Relaxed point defects in BaZnCdAs2 (Cmme)

Each is one defect in a periodic cell, named by the atoms that it adds and removes. Nearby atoms may have rearranged, and its site needn't be the most stable one. Unless it was free, the lattice is the bulk crystal's, which may come from another functional.

As in place of one Zn atom (As21Ba10Cd10Zn9, charge +1), relaxed in r2SCAN+rVV10:
50
Lattice="-2.9786 -6.8722 5.9627 2.9786 -6.8722 -5.9627 11.9145 0 5.9627" pbc="T T T"
Cd 7.45 -6.92 -2.991
Cd 4.471 -6.838 -2.92
Ba 3.009 -10.277 -1.522
As 5.935 -8.476 -1.354
As 2.967 -5.234 -1.355
Zn 1.488 -6.875 -0.017
Zn 4.459 -6.874 0.023
Zn 7.429 -6.877 -0.007
Zn 10.384 -6.865 -0.017
Zn 13.303 -6.88 -0.005
As 8.915 -8.472 1.331
As 11.898 -5.268 1.348
As 0.011 -5.237 1.343
As 3.027 -12.108 1.36
As 2.967 -8.489 1.364
As 5.948 -5.277 1.36
As -0.011 -1.614 1.358
As 5.991 -1.606 1.352
Ba -0.037 -10.278 1.517
Ba 6.004 -10.294 1.523
Ba 3.015 -3.486 1.54
Ba 8.931 -3.452 1.53
Cd 4.476 -6.903 2.995
Cd 7.447 -6.87 2.98
Cd 10.417 -6.9 2.963
Cd 1.495 -6.845 2.972
Cd 13.398 -6.847 2.977
Ba 8.881 -10.295 4.44
Ba 5.963 -3.45 4.426
Ba 11.878 -3.486 4.416
Ba 3.03 -10.314 4.457
As 5.927 -12.14 4.591
As 11.871 -12.108 4.594
As 0.011 -8.485 4.595
As 5.98 -8.467 4.631
As 11.925 -8.497 4.582
As 3 -5.269 4.611
As 8.946 -5.273 4.595
As 8.903 -1.606 4.608
Zn 10.445 -6.874 5.928
As -1.487 -6.857 5.962
Zn 1.6 -6.884 5.96
Zn 4.511 -6.858 5.981
Zn 7.466 -6.86 5.966
As 8.963 -8.472 7.307
As 5.988 -5.261 7.334
Ba 8.885 -3.438 7.464
Cd 7.443 -6.919 8.947
Cd 4.469 -6.848 8.943
Cd 10.422 -6.84 8.873

Ba in place of one As atom (As19Ba11Cd10Zn10, charge +1), loosely relaxed in r2SCAN+rVV10:
50
Lattice="-2.9786 -6.8722 5.9627 2.9786 -6.8722 -5.9627 11.9145 0 5.9627" pbc="T T T"
Cd 7.5 -6.645 -2.917
Cd 1.548 -6.763 -2.733
Cd 4.373 -6.549 -2.636
Ba 2.937 -10.406 -1.628
As 6.348 -8.53 -1.268
Zn 1.064 -7.424 -0.136
Ba 2.856 -4.997 -0.116
Zn 4.948 -7.083 -0.039
Zn 10.46 -6.853 0.023
Zn 7.63 -6.76 0.035
Zn 13.417 -6.942 0.116
As 3.071 -8.399 1.06
As -0.087 -5.525 1.224
As 5.94 -5.105 1.25
As 2.911 -12.333 1.267
As 8.953 -8.45 1.343
Ba -0.092 -10.487 1.379
Ba 5.96 -10.385 1.403
As 11.95 -5.313 1.391
Ba 8.932 -3.411 1.523
As -0.02 -1.666 1.488
Ba 3.111 -2.568 1.866
Cd 4.455 -6.759 2.847
Cd 1.464 -7.049 2.876
Cd 7.458 -6.785 2.882
Cd 10.493 -6.939 2.981
Ba 8.772 -10.254 4.351
Ba 3.146 -10.134 4.386
As 2.861 -5.244 4.407
Ba 6.136 -3.484 4.43
Ba 11.695 -3.309 4.415
As 0.032 -8.856 4.482
As 11.678 -8.881 4.462
As 5.922 -8.348 4.468
As 12.014 -12.33 4.574
As 6.026 -12.017 4.629
As 8.972 -5.318 4.567
As 8.907 -1.563 4.585
Zn 1.51 -6.897 5.82
Zn 10.276 -7.086 5.874
Zn 7.419 -6.844 5.928
Zn 4.498 -6.732 5.87
Zn -1.568 -7.086 5.963
As 8.786 -8.557 7.264
As 3.076 -8.295 7.265
As 5.977 -5.2 7.274
Ba 8.941 -3.463 7.459
Cd 10.414 -7.111 8.911
Cd 7.429 -6.848 8.906
Cd 4.506 -6.764 8.954

Ba in place of one As atom (As19Ba11Cd10Zn10, charge +3), loosely relaxed in r2SCAN+rVV10:
50
Lattice="-2.9786 -6.8722 5.9627 2.9786 -6.8722 -5.9627 11.9145 0 5.9627" pbc="T T T"
Cd 1.604 -7.091 -2.955
Cd 7.51 -6.642 -2.884
Cd 4.351 -6.874 -2.784
Ba 2.991 -10.32 -1.538
As 6.231 -8.47 -1.265
Ba 2.664 -4.983 -0.447
Zn 7.548 -6.674 -0.008
Zn 4.753 -7.282 0.122
Zn 13.523 -6.944 0.081
Zn 10.456 -6.733 0.056
Zn 1.019 -7.594 0.19
As 5.64 -5.13 1.01
As -0.032 -5.53 1.16
As 2.901 -12.322 1.349
As 3.019 -8.545 1.293
As 0.087 -1.898 1.345
Ba -0.021 -10.57 1.379
As 8.901 -8.328 1.35
Ba 8.869 -3.283 1.447
Ba 6.006 -10.398 1.483
As 12.12 -5.309 1.479
Ba 3.23 -2.8 1.941
Cd 7.38 -6.633 2.827
Cd 4.407 -6.628 2.921
Cd 1.466 -6.961 2.988
Cd 10.457 -6.803 2.953
Ba 8.852 -10.22 4.35
Ba 11.614 -3.119 4.252
Ba 3.221 -9.982 4.368
As 11.778 -8.711 4.392
As 0.059 -8.819 4.497
As 5.943 -8.244 4.455
As 8.931 -5.167 4.478
Ba 6.154 -3.293 4.524
As 12.12 -12.344 4.572
As 2.805 -5.248 4.568
As 8.914 -1.431 4.634
As 6.028 -11.932 4.658
Zn 10.229 -6.964 5.79
Zn 4.495 -6.702 5.933
Zn 7.398 -6.724 5.88
Zn -1.454 -7.151 5.971
Zn 1.495 -6.945 5.962
As 8.78 -8.479 7.183
As 5.982 -5.127 7.296
As 3.105 -8.325 7.391
Ba 9.021 -3.547 7.457
Cd 10.452 -7.1 8.85
Cd 7.448 -6.76 8.885
Cd 4.513 -6.671 8.981

Ba in place of one As atom (As19Ba11Cd10Zn10, charge +2, atomic moments summing to 0.5 μB), loosely relaxed in r2SCAN+rVV10:
50
Lattice="-2.9786 -6.8722 5.9627 2.9786 -6.8722 -5.9627 11.9145 0 5.9627" pbc="T T T"
Cd 7.508 -6.633 -2.905
Cd 1.565 -6.941 -2.805
Cd 4.346 -6.727 -2.681
Ba 2.948 -10.379 -1.591
As 6.271 -8.474 -1.271
Ba 2.805 -5.004 -0.225
Zn 1.058 -7.523 -0.016
Zn 10.471 -6.799 0.026
Zn 7.602 -6.704 0.012
Zn 4.895 -7.169 0.095
Zn 13.453 -6.986 0.103
As 3.05 -8.464 1.166
As -0.058 -5.556 1.171
As 5.827 -5.093 1.184
As 2.888 -12.333 1.321
As 8.925 -8.397 1.317
Ba -0.066 -10.531 1.385
Ba 5.98 -10.403 1.425
As 12.035 -5.332 1.427
As 0.03 -1.781 1.421
Ba 8.904 -3.362 1.51
Ba 3.194 -2.655 1.886
Cd 1.454 -7.019 2.92
Cd 4.428 -6.706 2.896
Cd 7.425 -6.734 2.853
Cd 10.472 -6.905 2.953
Ba 8.808 -10.241 4.344
Ba 11.648 -3.244 4.344
Ba 3.162 -10.085 4.36
As 11.723 -8.832 4.416
As 0.032 -8.85 4.48
As 5.932 -8.293 4.472
As 8.961 -5.277 4.521
As 2.827 -5.24 4.462
Ba 6.127 -3.426 4.459
As 12.055 -12.365 4.574
As 6.028 -11.973 4.643
As 8.9 -1.53 4.602
Zn 10.273 -7.061 5.827
Zn 1.488 -6.889 5.867
Zn 7.429 -6.802 5.916
Zn 4.495 -6.711 5.896
Zn -1.517 -7.118 5.973
As 8.79 -8.543 7.225
As 3.087 -8.276 7.3
As 5.987 -5.179 7.283
Ba 8.975 -3.513 7.444
Cd 10.429 -7.117 8.876
Cd 7.439 -6.838 8.896
Cd 4.515 -6.731 8.971

Cd in place of one As atom (As19Ba10Cd11Zn10, charge +1), loosely relaxed in r2SCAN+rVV10:
50
Lattice="-2.9786 -6.8722 5.9627 2.9786 -6.8722 -5.9627 11.9145 0 5.9627" pbc="T T T"
Cd 7.499 -6.85 -3.004
Cd 4.55 -6.648 -2.862
Ba 2.948 -10.355 -1.564
As 6.07 -8.526 -1.397
Cd 2.966 -5.002 -1.302
Zn 4.689 -6.861 -0.095
Zn 1.271 -6.708 -0.093
Zn 7.496 -6.875 -0.016
Zn 10.422 -6.876 0
Zn 13.398 -6.89 0.081
As 2.966 -8.308 1.085
As 3.051 -12.216 1.217
Ba 0.002 -10.267 1.346
As 8.918 -8.472 1.342
As 5.978 -5.225 1.294
Ba 5.937 -10.325 1.434
As 11.909 -5.257 1.376
As 6.021 -1.632 1.367
As -0.109 -5.298 1.48
Ba 8.966 -3.461 1.517
As 0.034 -1.533 1.553
Ba 2.974 -3.351 1.749
Cd 1.467 -6.988 2.943
Cd 4.462 -6.861 2.888
Cd 10.397 -6.885 2.966
Cd 7.441 -6.85 2.952
Cd -1.499 -7.029 3.052
Cd 13.346 -6.779 3.087
Ba 8.856 -10.31 4.412
Ba 3.168 -10.248 4.443
Ba 6.06 -3.449 4.448
As 5.959 -8.445 4.548
Ba 11.757 -3.374 4.471
As 5.982 -12.136 4.602
As 0.024 -8.87 4.579
As 11.828 -8.526 4.579
As 2.925 -5.368 4.564
As 8.928 -5.275 4.604
As 8.934 -1.581 4.646
As 11.96 -12.259 4.662
Zn 1.536 -7.023 5.932
Zn 4.488 -6.872 5.942
Zn 7.428 -6.86 5.948
Zn -1.458 -7.006 6.015
Zn 10.364 -6.883 5.967
As 8.894 -8.485 7.308
As 5.95 -5.257 7.3
Ba 8.906 -3.433 7.526
Cd 4.492 -6.858 8.939
Cd 7.434 -6.852 8.941

Cd in place of one As atom (As19Ba10Cd11Zn10, charge +3), relaxed in r2SCAN+rVV10:
50
Lattice="-2.9786 -6.8722 5.9627 2.9786 -6.8722 -5.9627 11.9145 0 5.9627" pbc="T T T"
Cd 1.515 -6.839 -2.955
Cd 4.449 -6.891 -2.924
Cd 7.489 -6.814 -2.931
Ba 2.969 -10.371 -1.553
As 5.978 -8.487 -1.344
Cd 3.022 -4.991 -1.252
Zn 1.419 -7.092 0.012
Zn 13.426 -6.859 0.028
Zn 7.446 -6.803 -0.009
Zn 10.442 -6.785 0.028
Zn 4.537 -7.094 0.086
As 5.73 -5.217 1.17
As 2.935 -12.292 1.316
Ba -0.014 -10.322 1.346
As 2.987 -8.575 1.296
As 8.901 -8.383 1.342
As 0.12 -5.37 1.284
As 12.024 -5.207 1.404
Ba 5.974 -10.377 1.482
Ba 8.966 -3.339 1.505
As -0.027 -1.661 1.464
As 6.03 -1.614 1.461
Ba 2.979 -3.316 1.809
Cd -1.433 -7.058 2.928
Cd 10.419 -6.813 2.93
Cd 7.4 -6.734 2.887
Cd 1.463 -7.063 3.002
Cd 4.429 -6.789 2.978
Ba 8.856 -10.241 4.365
Ba 11.718 -3.28 4.381
Ba 3.204 -10.1 4.458
As 11.899 -8.494 4.503
As 5.985 -8.341 4.549
As 8.928 -5.186 4.516
Ba 6.075 -3.338 4.488
As 12.094 -12.294 4.568
As 0.004 -8.982 4.585
As 8.937 -1.495 4.64
As 5.975 -12.062 4.65
As 2.79 -5.417 4.66
Zn 7.447 -6.75 5.91
Zn 10.385 -6.84 5.878
Zn -1.478 -7.1 5.973
Zn 1.456 -7.119 6.032
Zn 4.491 -6.835 6.004
As 8.9 -8.422 7.219
As 5.956 -5.186 7.298
Ba 8.93 -3.477 7.482
Cd 7.445 -6.808 8.9
Cd 4.494 -6.772 8.961

Cd in place of one As atom (As19Ba10Cd11Zn10, charge -1), loosely relaxed in r2SCAN+rVV10:
50
Lattice="-2.9786 -6.8722 5.9627 2.9786 -6.8722 -5.9627 11.9145 0 5.9627" pbc="T T T"
Cd 7.393 -6.881 -3.048
Cd 1.528 -6.595 -2.953
Cd 4.417 -6.55 -2.995
Ba 2.95 -10.242 -1.601
As 5.895 -8.405 -1.39
Cd 2.977 -4.92 -1.295
Zn 10.347 -6.909 -0.073
Zn 13.355 -6.972 0.037
Zn 7.435 -6.898 -0.009
Zn 1.442 -6.633 -0.02
Zn 4.553 -6.58 -0.041
As 3.036 -12.262 1.083
As 3.007 -8.415 1.24
As 11.809 -5.327 1.213
As 8.902 -8.498 1.336
As 5.993 -1.628 1.34
Ba -0.006 -10.254 1.382
Ba 5.92 -10.269 1.414
As -0.029 -1.651 1.4
As 6.126 -5.226 1.454
Ba 8.978 -3.438 1.508
As -0.075 -5.362 1.565
Ba 2.976 -3.387 1.745
Cd 4.522 -6.884 2.895
Cd 1.491 -7.047 3.002
Cd 7.525 -6.871 3.033
Cd 10.454 -6.883 2.958
Cd -1.496 -7.033 3.105
Ba 8.898 -10.289 4.392
Ba 6.014 -3.479 4.434
As 5.899 -12.153 4.534
Ba 3.131 -10.252 4.472
Ba 11.765 -3.402 4.487
As 8.859 -1.648 4.541
As 0.016 -8.856 4.598
As 5.989 -8.47 4.608
As 11.927 -8.475 4.556
As 3 -5.345 4.561
As 11.897 -12.267 4.673
As 9.016 -5.338 4.723
Zn 1.561 -7.013 5.888
Zn -1.511 -7.078 5.992
Zn 4.507 -6.867 5.954
Zn 7.48 -6.913 6.015
Zn 10.478 -6.949 6.035
As 5.988 -5.261 7.312
As 8.928 -8.547 7.366
Ba 8.933 -3.354 7.527
Cd 4.44 -6.843 8.905
Cd 7.429 -6.875 8.951

Cd in place of one As atom (As19Ba10Cd11Zn10, charge +2, atomic moments summing to 0.5 μB), loosely relaxed in r2SCAN+rVV10:
50
Lattice="-2.9786 -6.8722 5.9627 2.9786 -6.8722 -5.9627 11.9145 0 5.9627" pbc="T T T"
Cd 7.494 -6.834 -2.969
Cd 1.501 -6.842 -2.933
Cd 4.489 -6.744 -2.918
Ba 2.958 -10.373 -1.556
As 6.002 -8.495 -1.381
Cd 3.003 -4.988 -1.288
Zn 4.576 -7.03 0.006
Zn 13.424 -6.864 0.047
Zn 1.393 -6.843 -0.019
Zn 7.451 -6.821 -0.02
Zn 10.437 -6.814 0.026
As 3.021 -12.29 1.234
As 2.96 -8.483 1.219
As 5.803 -5.222 1.187
Ba 0.001 -10.305 1.334
As 8.901 -8.402 1.344
As -0.038 -5.356 1.425
As 11.995 -5.227 1.414
As 6.046 -1.631 1.426
Ba 5.944 -10.377 1.456
Ba 8.962 -3.405 1.502
As 0.018 -1.619 1.486
Ba 2.968 -3.368 1.771
Cd 4.445 -6.833 2.925
Cd 7.41 -6.749 2.905
Cd -1.48 -7.069 3.009
Cd 1.451 -7.044 2.984
Cd 10.416 -6.839 2.958
Ba 8.854 -10.257 4.389
Ba 3.211 -10.165 4.424
Ba 11.717 -3.345 4.442
As 5.988 -8.371 4.55
Ba 6.068 -3.359 4.472
As 12.028 -12.275 4.615
As 5.977 -12.086 4.628
As 0.007 -8.95 4.583
As 11.893 -8.48 4.559
As 2.868 -5.411 4.605
As 8.924 -5.217 4.56
As 8.937 -1.518 4.649
Zn 10.365 -6.868 5.938
Zn 7.432 -6.78 5.94
Zn -1.455 -7.073 5.984
Zn 1.513 -7.104 5.968
Zn 4.503 -6.85 5.979
As 8.876 -8.458 7.267
As 5.951 -5.194 7.302
Ba 8.928 -3.467 7.508
Cd 7.436 -6.813 8.921
Cd 4.496 -6.791 8.954

Zn in place of one As atom (As19Ba10Cd10Zn11, charge +1), relaxed in r2SCAN+rVV10:
50
Lattice="-2.9786 -6.8722 5.9627 2.9786 -6.8722 -5.9627 11.9145 0 5.9627" pbc="T T T"
Cd 7.49 -6.854 -3.011
Cd 1.46 -6.732 -2.875
Cd 4.522 -6.583 -2.85
Ba 2.949 -10.312 -1.561
As 6.037 -8.509 -1.414
Zn 2.972 -5.108 -1.303
Zn 4.664 -6.803 -0.113
Zn 1.309 -6.595 -0.114
Zn 7.487 -6.904 -0.014
Zn 10.435 -6.895 0.009
Zn 13.408 -6.893 0.073
As 2.953 -8.262 1.069
As 3.048 -12.196 1.225
As 8.927 -8.491 1.346
As 5.99 -5.238 1.313
Ba 0.013 -10.262 1.355
Ba 5.929 -10.303 1.437
As 11.919 -5.257 1.375
As 6.011 -1.634 1.364
As -0.127 -5.286 1.488
Ba 8.968 -3.457 1.524
As 0.041 -1.513 1.555
Ba 2.963 -3.389 1.714
Cd 4.454 -6.869 2.9
Cd 1.454 -6.988 2.951
Cd 7.438 -6.878 2.957
Cd 10.404 -6.891 2.962
Cd -1.497 -7.047 3.062
Ba 8.87 -10.312 4.413
Ba 6.038 -3.44 4.441
Ba 3.136 -10.303 4.463
As 5.945 -8.468 4.55
Ba 11.797 -3.419 4.475
As 5.993 -12.163 4.62
As 0.025 -8.905 4.571
As 11.868 -8.482 4.585
As 2.913 -5.366 4.575
As 8.916 -5.283 4.595
As 8.953 -1.595 4.644
As 11.968 -12.249 4.652
Zn 1.523 -7.032 5.93
Zn 4.484 -6.877 5.939
Zn 7.423 -6.863 5.945
Zn -1.453 -7.002 6.016
Zn 10.366 -6.884 5.965
As 8.899 -8.488 7.305
As 5.946 -5.266 7.297
Ba 8.9 -3.431 7.526
Cd 4.493 -6.871 8.939
Cd 7.44 -6.852 8.941

Zn in place of one As atom (As19Ba10Cd10Zn11, charge +3), loosely relaxed in r2SCAN+rVV10:
50
Lattice="-2.9786 -6.8722 5.9627 2.9786 -6.8722 -5.9627 11.9145 0 5.9627" pbc="T T T"
Cd 1.533 -6.754 -2.926
Cd 4.439 -6.775 -2.901
Cd 7.489 -6.833 -2.945
Ba 2.963 -10.328 -1.553
As 5.931 -8.437 -1.345
Zn 2.997 -4.943 -1.335
Zn 1.477 -6.953 -0.005
Zn 4.475 -6.94 0.041
Zn 13.417 -6.859 0.032
Zn 7.442 -6.819 0.003
Zn 10.427 -6.826 0.023
As 5.791 -5.219 1.237
As 2.964 -12.283 1.291
Ba -0.001 -10.299 1.28
As 2.988 -8.52 1.276
As 8.909 -8.419 1.339
As 0.081 -5.364 1.337
As 12.011 -5.211 1.385
As 6.026 -1.628 1.437
Ba 5.957 -10.34 1.479
Ba 8.963 -3.384 1.501
As -0.007 -1.605 1.478
Ba 2.979 -3.375 1.784
Cd 7.416 -6.787 2.907
Cd 10.427 -6.832 2.927
Cd -1.436 -7.088 2.956
Cd 1.457 -7.074 3.01
Cd 4.438 -6.821 2.983
Ba 8.864 -10.267 4.38
Ba 11.694 -3.321 4.406
Ba 3.238 -10.176 4.468
As 11.937 -8.44 4.53
As 8.923 -5.211 4.53
Ba 6.061 -3.372 4.465
As 12.089 -12.293 4.563
As 5.981 -12.093 4.648
As 0.005 -9.127 4.563
As 5.982 -8.372 4.57
As 8.94 -1.511 4.636
As 2.788 -5.428 4.66
Zn 7.435 -6.778 5.935
Zn 10.383 -6.836 5.901
Zn -1.469 -7.069 5.979
Zn 1.458 -7.144 6.016
Zn 4.479 -6.836 5.997
As 8.907 -8.441 7.235
As 5.951 -5.195 7.296
Ba 8.932 -3.462 7.481
Cd 4.492 -6.791 8.95
Cd 7.447 -6.816 8.902

Zn in place of one As atom (As19Ba10Cd10Zn11, charge -1), relaxed in r2SCAN+rVV10:
50
Lattice="-2.9786 -6.8722 5.9627 2.9786 -6.8722 -5.9627 11.9145 0 5.9627" pbc="T T T"
Cd 7.393 -6.907 -3.04
Cd 4.401 -6.48 -2.95
Cd 1.539 -6.527 -2.898
Ba 2.947 -10.218 -1.592
As 5.852 -8.385 -1.39
Zn 2.986 -4.948 -1.337
Zn 10.363 -6.92 -0.082
Zn 4.446 -6.467 -0.055
Zn 13.377 -6.972 0.042
Zn 7.392 -6.9 -0.018
Zn 1.535 -6.49 -0.026
As 3.048 -12.266 1.095
As 2.999 -8.396 1.228
As 11.828 -5.328 1.209
As 8.892 -8.488 1.323
As 5.997 -1.643 1.346
Ba -0.007 -10.262 1.393
Ba 5.92 -10.261 1.42
As -0.021 -1.619 1.429
As 6.099 -5.222 1.452
Ba 8.99 -3.453 1.517
As -0.078 -5.372 1.568
Ba 2.967 -3.426 1.68
Cd 4.514 -6.899 2.9
Cd 10.457 -6.889 2.946
Cd 1.478 -7.088 3.01
Cd 7.511 -6.879 3.026
Cd -1.481 -7.084 3.111
Ba 8.908 -10.278 4.391
Ba 6.004 -3.459 4.433
As 5.901 -12.166 4.538
Ba 3.093 -10.288 4.477
Ba 11.806 -3.425 4.501
As 8.874 -1.655 4.532
As 0.014 -8.961 4.588
As 5.985 -8.479 4.613
As 11.942 -8.457 4.55
As 2.975 -5.37 4.566
As 11.933 -12.283 4.657
As 9.011 -5.34 4.707
Zn 1.551 -7.056 5.903
Zn -1.49 -7.08 6.018
Zn 10.491 -6.96 6.02
Zn 4.505 -6.873 5.955
Zn 7.484 -6.907 6.013
As 5.988 -5.26 7.306
As 8.927 -8.551 7.359
Ba 8.935 -3.342 7.526
Cd 7.438 -6.873 8.947
Cd 4.447 -6.845 8.901

Zn in place of one As atom (As19Ba10Cd10Zn11, charge +2, atomic moments summing to 0.5 μB), loosely relaxed in r2SCAN+rVV10:
50
Lattice="-2.9786 -6.8722 5.9627 2.9786 -6.8722 -5.9627 11.9145 0 5.9627" pbc="T T T"
Cd 7.488 -6.853 -2.974
Cd 1.515 -6.752 -2.906
Cd 4.464 -6.652 -2.876
Ba 2.955 -10.341 -1.569
As 5.958 -8.459 -1.382
Zn 2.977 -4.985 -1.325
Zn 1.445 -6.746 -0.052
Zn 4.525 -6.899 -0.032
Zn 13.421 -6.869 0.043
Zn 7.447 -6.848 -0.012
Zn 10.435 -6.843 0.025
As 3.02 -12.28 1.236
As 2.964 -8.439 1.196
As 5.851 -5.231 1.245
Ba 0.006 -10.29 1.302
As 8.91 -8.43 1.344
As -0.03 -5.352 1.44
As 11.983 -5.229 1.39
As 6.037 -1.638 1.416
Ba 5.943 -10.338 1.451
Ba 8.962 -3.407 1.511
As 0.019 -1.569 1.508
Ba 2.961 -3.398 1.76
Cd 4.444 -6.857 2.937
Cd 7.42 -6.799 2.923
Cd -1.466 -7.098 3.022
Cd 1.447 -7.073 2.995
Cd 10.423 -6.851 2.95
Ba 8.872 -10.264 4.392
Ba 11.724 -3.377 4.447
Ba 3.199 -10.224 4.452
Ba 6.048 -3.376 4.453
As 12.045 -12.282 4.603
As 5.983 -12.115 4.634
As 0.012 -9.076 4.562
As 5.979 -8.4 4.563
As 11.925 -8.438 4.563
As 2.847 -5.42 4.614
As 8.92 -5.233 4.559
As 8.942 -1.534 4.636
Zn 10.374 -6.859 5.945
Zn 7.431 -6.791 5.944
Zn -1.454 -7.068 5.996
Zn 1.504 -7.124 5.975
Zn 4.487 -6.855 5.973
As 8.889 -8.46 7.268
As 5.946 -5.205 7.296
Ba 8.931 -3.447 7.507
Cd 4.495 -6.805 8.945
Cd 7.443 -6.816 8.915
